Relaxed structures: P42/mnm TaO2(100) on Fddd RuGa2(010)

3 cells of TaO2(100) on 2 of RuGa2(010), with [010] along [101]; the film is strained by +1.2% and −4.6% in the plane and +1.8% along its normal. The learned potential PET-MAD placed the film on the substrate, for up to three pairs of terminations. DFT then relaxed up to 6 Å on each side of the interface, with the rest of the substrate held and the rest of the film rigid, and the same atoms of each slab alone.

The interface (44 Ga, 30 O, 22 Ru and 15 Ta atoms), relaxed in r2SCAN+rVV10:
111
Lattice="-2.3571 4.3342 0 -7.0712 -4.3342 0 0 0 48" pbc="T T F"
Ga -9.407 -0.016 6.652
Ga -4.693 -0.016 6.652
Ru -5.883 -2.175 7.396
Ru -3.525 2.159 7.396
Ga -7.054 -0.003 7.835
Ga -2.34 -0.003 7.835
Ga -8.243 -2.166 8.489
Ga -5.886 2.168 8.489
Ru -9.425 -0.002 9.354
Ru -4.711 -0.002 9.354
Ga -5.888 -2.171 9.916
Ga -3.531 2.163 9.916
Ga -7.069 -0.003 10.649
Ga -2.355 -0.003 10.649
Ru -8.248 -2.168 11.344
Ru -5.891 2.166 11.344
Ga -4.714 0 11.959
Ga 0 0 11.959
Ga -5.893 -2.167 12.679
Ga -3.536 2.167 12.679
Ru -7.071 0 13.339
Ru -2.357 0 13.339
Ga -3.536 -2.167 13.998
Ga -1.179 2.167 13.998
Ga -4.714 0 14.719
Ga 0 0 14.719
Ru -5.893 -2.167 15.378
Ru -3.536 2.167 15.378
Ga -7.071 0 16.038
Ga -2.357 0 16.038
Ga -3.536 -2.167 16.758
Ga -1.179 2.167 16.758
Ru -4.714 0 17.418
Ru 0 0 17.418
Ga -5.893 -2.167 18.077
Ga -3.536 2.167 18.077
Ga -7.071 0 18.797
Ga -2.357 0 18.797
Ru -3.536 -2.167 19.457
Ru -1.179 2.167 19.457
Ga -4.714 0 20.116
Ga 0 0 20.116
Ga -5.893 -2.167 20.837
Ga -3.536 2.167 20.837
Ru -7.071 0 21.496
Ru -2.357 0 21.496
Ga -3.536 -2.167 22.156
Ga -1.179 2.167 22.156
Ga -4.714 0 22.876
Ga 0 0 22.876
Ru -5.899 -2.165 23.54
Ru -3.539 2.166 23.547
Ga -7.069 0.007 24.166
Ga -2.35 0.009 24.214
Ga -8.259 -2.147 24.908
Ga -5.876 2.17 24.881
Ru -0.011 0.018 25.54
Ru -4.732 -0.015 25.573
Ga -5.893 -2.177 26.342
Ga -3.501 2.092 26.353
Ga -7.051 -0.022 26.874
Ga -2.211 -0.084 27.049
Ru -5.85 2.102 27.588
Ru -1.284 2.237 27.588
Ga -6.879 -3.993 28.114
Ga -4.616 -0.205 28.16
Ta -3.518 2.805 29.638
O -6.125 -0.548 29.713
O -1.742 1.953 29.661
O -4.003 0.899 29.76
Ta -5.917 1.39 29.938
Ta -7.911 -0.823 30.321
O -2.738 -1.507 31.02
O -7.536 1.105 31.123
O -2.74 3.93 31.181
O -7.501 -1.86 31.895
O -5.057 -0.558 32.104
O -2.747 1.079 32.121
Ta -3.282 -0.596 32.745
Ta -0.886 0.663 32.773
Ta -5.721 -2.254 32.851
O -6.27 1.865 33.749
O -8.56 0.352 33.801
O -3.951 3.312 33.823
O -6.259 -1.086 34.394
O -3.904 0.39 34.41
O -1.527 1.834 34.389
Ta -8.026 -0.769 35.314
Ta -5.669 0.675 35.314
Ta -3.312 2.12 35.314
O -7.434 0.929 36.363
O -5.077 2.374 36.363
O -2.72 3.818 36.363
O -7.461 -1.93 36.852
O -5.104 -0.486 36.852
O -2.747 0.959 36.852
Ta -5.667 -2.233 37.812
Ta -3.31 -0.788 37.812
Ta -0.953 0.656 37.812
O -8.587 0.348 38.844
O -6.23 1.793 38.844
O -3.873 3.237 38.844
O -6.163 -1.242 39.532
O -3.806 0.203 39.532
O -1.449 1.648 39.532
Ta -8.014 -0.826 40.219
Ta -5.657 0.619 40.219
Ta -3.3 2.064 40.219
O -7.068 0.258 41.508
O -4.711 1.702 41.508
O -2.354 3.147 41.508

The strained slab of P42/mnm TaO2(100) alone (30 O and 15 Ta atoms), relaxed in r2SCAN+rVV10:
45
Lattice="-2.3571 4.3342 0 -7.0712 -4.3342 0 0 0 25.6" pbc="T T F"
O -6.456 0.024 6.58
O -4.216 1.357 6.563
O -1.599 2.545 6.84
Ta -7.799 -0.389 7.831
Ta -3.254 2.381 7.787
Ta -5.475 0.893 8.088
O -0.296 -0.064 8.455
O -4.984 -2.922 8.687
O -2.659 -1.512 8.678
O -2.655 1.27 9.223
O -7.305 -1.563 9.271
O -4.895 -0.323 9.409
Ta -0.826 0.961 10.236
Ta -3.023 -0.424 10.342
Ta -5.649 -2.04 10.367
O -3.793 -2.15 11.232
O -6.128 -3.72 11.287
O -1.351 -0.797 11.285
O -6.114 -0.76 11.796
O -3.778 0.69 11.785
O -1.409 2.12 11.805
Ta -7.872 -0.514 12.821
Ta -5.515 0.931 12.821
Ta -3.158 2.375 12.821
O -7.28 1.184 13.87
O -4.923 2.629 13.87
O -2.566 4.074 13.87
O -7.307 -1.675 14.359
O -4.95 -0.23 14.359
O -2.593 1.214 14.359
Ta -5.513 -1.978 15.319
Ta -3.156 -0.533 15.319
Ta -0.799 0.912 15.319
O -8.433 0.603 16.351
O -6.076 2.048 16.351
O -3.719 3.493 16.351
O -6.009 -0.986 17.039
O -3.652 0.458 17.039
O -1.295 1.903 17.039
Ta -7.861 -0.571 17.726
Ta -5.503 0.874 17.726
Ta -3.146 2.319 17.726
O -6.915 0.513 19.015
O -4.557 1.958 19.015
O -2.2 3.402 19.015
